Relaxed structures: F-43m GaSb(110) on P213 FeSi(110)

3 cells of GaSb(110) on 3 of FeSi(110), with [1-1-2] along [1-11]; the film is strained by +1.8% and +1.8% in the plane and −0.9% along its normal. The learned potential PET-MAD placed the film on the substrate, for up to three pairs of terminations. DFT then relaxed up to 6 Å on each side of the interface, with the rest of the substrate held and the rest of the film rigid, and the same atoms of each slab alone.

The interface (96 Fe, 33 Ga, 33 Sb and 96 Si atoms), relaxed in r2SCAN+rVV10:
258
Lattice="4.3987 6.2207 0 -8.7973 6.2207 0 0 0 60.48" pbc="T T F"
Si -6.142 6.091 6.577
Si -1.744 6.091 6.577
Si 2.655 6.091 6.577
Si -2.653 3.682 7.172
Si 1.746 3.682 7.172
Fe -3.933 5.555 7.152
Fe 0.466 5.555 7.152
Si -2.653 9.903 7.172
Fe -3.933 11.775 7.152
Fe -0.473 3.19 7.803
Fe -4.872 9.41 7.803
Fe -0.473 9.41 7.803
Fe -7.068 7.746 7.962
Fe -2.67 7.746 7.962
Fe 1.729 7.746 7.962
Si -0.42 1.023 8.488
Si -4.818 7.244 8.488
Si -0.42 7.244 8.488
Fe -6.097 5.338 8.711
Fe -1.699 5.338 8.711
Fe 2.7 5.338 8.711
Si -3.991 4.687 9.238
Si 0.408 4.687 9.238
Si -3.991 10.908 9.238
Si -1.794 3.083 9.611
Si -6.192 9.303 9.611
Si -1.793 9.303 9.611
Fe 0.481 2.402 10.178
Si -6.997 6.806 10.184
Si -2.598 6.806 10.184
Si 1.801 6.806 10.184
Fe -3.917 8.622 10.178
Fe 0.481 8.622 10.178
Fe -4.89 6.226 10.894
Fe -0.491 6.226 10.894
Fe 3.907 6.226 10.894
Fe -2.691 4.657 11.06
Fe 1.708 4.657 11.06
Fe -2.691 10.878 11.06
Fe -1.706 2.252 11.736
Si -4.803 4.094 11.74
Si -0.405 4.094 11.74
Fe -6.105 8.473 11.736
Fe -1.706 8.473 11.736
Si -4.803 10.314 11.74
Si 0.401 1.555 12.3
Si -3.997 7.776 12.3
Si 0.401 7.776 12.3
Si -6.197 6.221 12.72
Si -1.798 6.221 12.72
Si 2.601 6.221 12.72
Si -2.601 3.678 13.288
Si 1.798 3.678 13.288
Fe -3.902 5.518 13.288
Fe 0.497 5.518 13.288
Si -2.601 9.899 13.288
Fe -3.902 11.739 13.288
Fe -0.497 3.11 13.99
Fe -4.895 9.331 13.99
Fe -0.497 9.331 13.99
Fe -7.095 7.776 14.141
Fe -2.696 7.776 14.141
Fe 1.703 7.776 14.141
Si -0.401 0.988 14.843
Fe -6.101 5.368 14.843
Fe -1.703 5.368 14.843
Fe 2.696 5.368 14.843
Si -4.8 7.208 14.843
Si -0.401 7.208 14.843
Si -3.997 4.665 15.411
Si 0.401 4.665 15.411
Si -3.997 10.886 15.411
Si -1.798 3.11 15.831
Si -6.197 9.331 15.831
Si -1.798 9.331 15.831
Fe 0.497 2.408 16.398
Si -6.999 6.788 16.398
Si -2.601 6.788 16.398
Si 1.798 6.788 16.398
Fe -3.902 8.629 16.398
Fe 0.497 8.629 16.398
Fe -4.895 6.221 17.1
Fe -0.497 6.221 17.1
Fe 3.902 6.221 17.1
Fe -2.696 4.665 17.251
Fe 1.703 4.665 17.251
Fe -2.696 10.886 17.251
Fe -1.703 2.257 17.953
Si -4.8 4.098 17.953
Si -0.401 4.098 17.953
Fe -6.101 8.478 17.953
Fe -1.703 8.478 17.953
Si -4.8 10.319 17.953
Si 0.401 1.555 18.521
Si -3.997 7.776 18.521
Si 0.401 7.776 18.521
Si -6.197 6.221 18.941
Si -1.798 6.221 18.941
Si 2.601 6.221 18.941
Si -2.601 3.678 19.509
Si 1.798 3.678 19.509
Fe -3.902 5.518 19.509
Fe 0.497 5.518 19.509
Si -2.601 9.899 19.509
Fe -3.902 11.739 19.509
Fe -0.497 3.11 20.211
Fe -4.895 9.331 20.211
Fe -0.497 9.331 20.211
Fe -7.095 7.776 20.361
Fe -2.696 7.776 20.361
Fe 1.703 7.776 20.361
Si -0.401 0.988 21.064
Fe -6.101 5.368 21.064
Fe -1.703 5.368 21.064
Fe 2.696 5.368 21.064
Si -4.8 7.208 21.064
Si -0.401 7.208 21.064
Si -3.997 4.665 21.631
Si 0.401 4.665 21.631
Si -3.997 10.886 21.631
Si -1.798 3.11 22.051
Si -6.197 9.331 22.051
Si -1.798 9.331 22.051
Fe 0.497 2.408 22.619
Si -6.999 6.788 22.619
Si -2.601 6.788 22.619
Si 1.798 6.788 22.619
Fe -3.902 8.629 22.619
Fe 0.497 8.629 22.619
Fe -4.895 6.221 23.321
Fe -0.497 6.221 23.321
Fe 3.902 6.221 23.321
Fe -2.696 4.665 23.472
Fe 1.703 4.665 23.472
Fe -2.696 10.886 23.472
Fe -1.703 2.257 24.174
Si -4.8 4.098 24.174
Si -0.401 4.098 24.174
Fe -6.101 8.478 24.174
Fe -1.703 8.478 24.174
Si -4.8 10.319 24.174
Si 0.401 1.555 24.742
Si -3.997 7.776 24.742
Si 0.401 7.776 24.742
Si -6.197 6.221 25.162
Si -1.798 6.221 25.162
Si 2.601 6.221 25.162
Si -2.603 3.681 25.728
Si 1.794 3.677 25.726
Fe -3.895 5.52 25.719
Fe 0.501 5.523 25.729
Si -2.601 9.897 25.734
Fe -3.912 11.741 25.72
Fe -0.495 3.121 26.414
Fe -4.891 9.333 26.415
Fe -0.493 9.336 26.426
Fe -7.095 7.776 26.578
Fe -2.686 7.774 26.582
Fe 1.701 7.77 26.58
Si -0.405 0.978 27.27
Fe -6.119 5.352 27.251
Fe -1.693 5.379 27.295
Fe 2.681 5.361 27.286
Si -4.789 7.19 27.287
Si -0.409 7.209 27.299
Si -3.99 4.708 27.85
Si -3.975 10.896 27.845
Si 0.421 4.697 27.856
Si -1.817 3.113 28.221
Si -6.193 9.343 28.232
Si -1.778 9.313 28.284
Fe 0.48 2.433 28.79
Fe -3.889 8.644 28.804
Fe 0.494 8.652 28.801
Si -6.997 6.756 28.876
Si 1.767 6.768 28.873
Si -2.605 6.78 28.952
Fe -4.889 6.246 29.444
Fe 3.903 6.221 29.504
Fe -2.679 4.615 29.683
Fe -0.496 6.296 29.652
Fe -2.648 10.841 29.689
Fe 1.724 4.637 29.768
Si -0.457 4.122 30.199
Fe -6.134 8.493 30.306
Si -4.77 10.282 30.253
Fe -1.678 2.243 30.37
Si -4.779 4.22 30.372
Fe -1.641 8.572 30.53
Si 0.494 1.454 30.839
Si -4.136 7.712 30.885
Si 0.551 7.971 30.911
Ga 2.694 6.3 31.538
Ga -2.547 3.901 31.946
Sb 1.448 3.474 32.126
Sb -0.961 6.338 32.343
Sb -2.534 10.667 32.265
Ga -2.802 8.142 32.81
Ga -5.324 5.13 34.312
Sb 3.014 5.943 34.274
Ga 0.649 7.188 34.39
Sb -3.173 3.576 34.451
Ga 2.388 3.394 34.614
Sb -4.573 7.69 34.6
Ga -0.016 0.149 36.547
Sb 0.65 2.735 36.506
Ga -1.576 4.224 36.505
Sb -0.848 6.78 36.534
Sb -2.328 10.933 36.521
Ga -2.995 8.349 36.594
Ga 2.11 3.193 38.66
Sb -3.042 3.703 38.661
Ga -5.221 5.267 38.66
Sb 2.823 5.777 38.661
Ga 0.644 7.34 38.66
Sb -4.508 7.85 38.661
Ga -0.089 0.083 40.801
Sb 0.623 2.666 40.801
Ga -1.555 4.23 40.801
Sb -0.843 6.814 40.801
Ga -3.022 8.377 40.801
Sb -2.309 10.961 40.801
Ga 2.11 3.193 42.941
Sb -3.042 3.703 42.942
Ga -5.221 5.267 42.941
Sb 2.823 5.777 42.942
Ga 0.644 7.34 42.941
Sb -4.508 7.85 42.942
Ga -0.089 0.083 45.082
Sb 0.623 2.666 45.083
Ga -1.555 4.23 45.082
Sb -0.843 6.814 45.083
Ga -3.022 8.377 45.082
Sb -2.309 10.961 45.083
Ga 2.11 3.193 47.223
Sb -3.042 3.703 47.224
Ga -5.221 5.267 47.223
Sb 2.823 5.777 47.224
Ga 0.644 7.34 47.223
Sb -4.508 7.85 47.224
Ga -0.077 0.083 49.355
Sb 0.645 2.671 49.378
Ga -1.543 4.231 49.355
Sb -6.686 4.745 49.378
Sb -0.822 6.818 49.378
Ga -3.009 8.378 49.355
Sb -3.059 3.691 51.485
Sb 2.806 5.764 51.485
Sb -4.525 7.838 51.485
Ga 2.091 3.18 51.584
Ga -5.24 5.254 51.584
Ga 0.625 7.327 51.584
Ga -1.125 4.367 53.127
Ga -8.456 6.44 53.127
Ga -2.591 8.514 53.127
Sb 0.81 2.718 53.881
Sb -6.521 4.792 53.881
Sb -0.656 6.865 53.881

The strained slab of F-43m GaSb(110) alone (33 Ga and 33 Sb atoms), relaxed in r2SCAN+rVV10:
66
Lattice="4.3987 6.2207 0 -8.7973 6.2207 0 0 0 35.84" pbc="T T F"
Sb 0.808 2.746 6.998
Sb -6.524 4.818 7
Sb -0.657 6.893 6.998
Ga -1.125 4.395 7.746
Ga -8.456 6.469 7.746
Ga -2.591 8.541 7.746
Ga 2.09 3.199 9.297
Ga -5.241 5.272 9.297
Ga 0.624 7.346 9.297
Sb -3.061 3.711 9.382
Sb 2.803 5.785 9.383
Sb -4.528 7.859 9.383
Ga -0.072 0.106 11.511
Sb 0.649 2.696 11.485
Ga -1.539 4.253 11.51
Sb -6.682 4.769 11.485
Sb -0.817 6.843 11.485
Ga -3.005 8.4 11.511
Ga 2.119 3.217 13.638
Sb -3.033 3.727 13.638
Ga -5.212 5.29 13.638
Sb 2.832 5.8 13.638
Ga 0.653 7.364 13.638
Sb -4.499 7.874 13.638
Ga -0.08 0.106 15.778
Sb 0.632 2.69 15.779
Ga -1.546 4.253 15.778
Sb -6.699 4.764 15.779
Sb -0.834 6.837 15.779
Ga -3.012 8.4 15.778
Ga 2.119 3.217 17.919
Sb -3.033 3.727 17.92
Ga -5.212 5.29 17.919
Sb 2.832 5.8 17.92
Ga 0.653 7.364 17.919
Sb -4.499 7.874 17.92
Ga -0.08 0.106 20.06
Sb 0.632 2.69 20.061
Ga -1.546 4.253 20.06
Sb -6.699 4.764 20.061
Sb -0.834 6.837 20.061
Ga -3.012 8.4 20.06
Ga 2.119 3.217 22.201
Sb -3.033 3.727 22.201
Ga -5.212 5.29 22.201
Sb 2.832 5.8 22.201
Ga 0.653 7.364 22.201
Sb -4.499 7.874 22.201
Ga -0.068 0.107 24.333
Ga -1.534 4.254 24.333
Ga -3 8.401 24.333
Sb 0.654 2.695 24.356
Sb -6.677 4.768 24.356
Sb -0.812 6.842 24.356
Sb -3.05 3.714 26.462
Sb 2.815 5.788 26.462
Sb -4.516 7.862 26.462
Ga 2.1 3.204 26.562
Ga -5.231 5.277 26.562
Ga 0.634 7.351 26.562
Ga -1.115 4.39 28.104
Ga -8.447 6.464 28.104
Ga -2.582 8.537 28.104
Sb 0.819 2.742 28.858
Sb -6.512 4.816 28.858
Sb -0.647 6.889 28.858
